Relaxed surfaces of MoNb2S2O14 (R-3)

Miller indices refer to the conventional cell with roughly a = 5.2 Å, c = 31.8 Å. A slab's termination, or an adsorbate's site, needn't be the most stable one. Unless it was free, the lattice is the bulk crystal's, which may come from another functional.

A (0001) slab (1 Mo, 2 Nb, 14 O and 2 S atoms), relaxed in r2SCAN+rVV10 with the first 7 atoms held:
19
Lattice="5.1353 0 0 -2.5677 4.4473 0 0 0 25.5128" pbc="T T F"
O 1.032 1.827 11.653
O -1.502 2.64 11.653
O 0.469 4.428 11.653
Mo 0 2.965 12.756
O -0.469 1.502 13.86
O 1.502 3.29 13.86
O -1.032 4.103 13.86
O 0 0 7.403
S 0 0 8.813
O 1.352 0.323 9.398
O 4.18 1.009 9.398
O 2.171 3.115 9.398
Nb 2.568 1.482 10.6
Nb 0 0 14.913
O 3.523 0.473 16.115
O 1.216 1.16 16.115
O 2.964 2.814 16.115
S 2.568 1.482 16.7
O 2.568 1.482 18.109

A (0001) slab (2 Mo, 4 Nb, 28 O and 4 S atoms), relaxed in r2SCAN+rVV10 with the first 20 atoms held:
38
Lattice="5.1353 0 0 -2.5677 4.4473 0 0 0 36.1847" pbc="T T F"
Mo 0 2.965 12.756
O -0.469 1.502 13.86
O 1.502 3.29 13.86
O -1.032 4.103 13.86
Nb 0 0 14.914
O 3.559 0.513 16.133
O 1.233 1.109 16.133
O 2.911 2.825 16.133
S 2.568 1.482 16.708
O 2.568 1.482 18.123
O 0 2.965 18.062
S 0 2.965 19.477
O -0.344 1.622 20.052
O 1.335 3.339 20.052
O -0.991 3.934 20.052
Nb 0 0 21.271
O 3.6 0.344 22.325
O 1.066 1.157 22.325
O 3.037 2.946 22.325
Mo 2.568 1.482 23.428
O 0 0 7.403
S 0 0 8.813
O 1.352 0.323 9.398
O 4.18 1.009 9.398
O 2.171 3.115 9.398
Nb 2.568 1.482 10.6
O 1.032 1.827 11.653
O -1.502 2.64 11.653
O 0.469 4.428 11.653
O 2.098 0.019 24.532
O 4.069 1.808 24.532
O 1.535 2.62 24.532
Nb 0 2.965 25.585
O 0.397 1.332 26.787
O -1.612 3.438 26.787
O 1.216 4.125 26.787
S 0 0 27.372
O 0 0 28.781
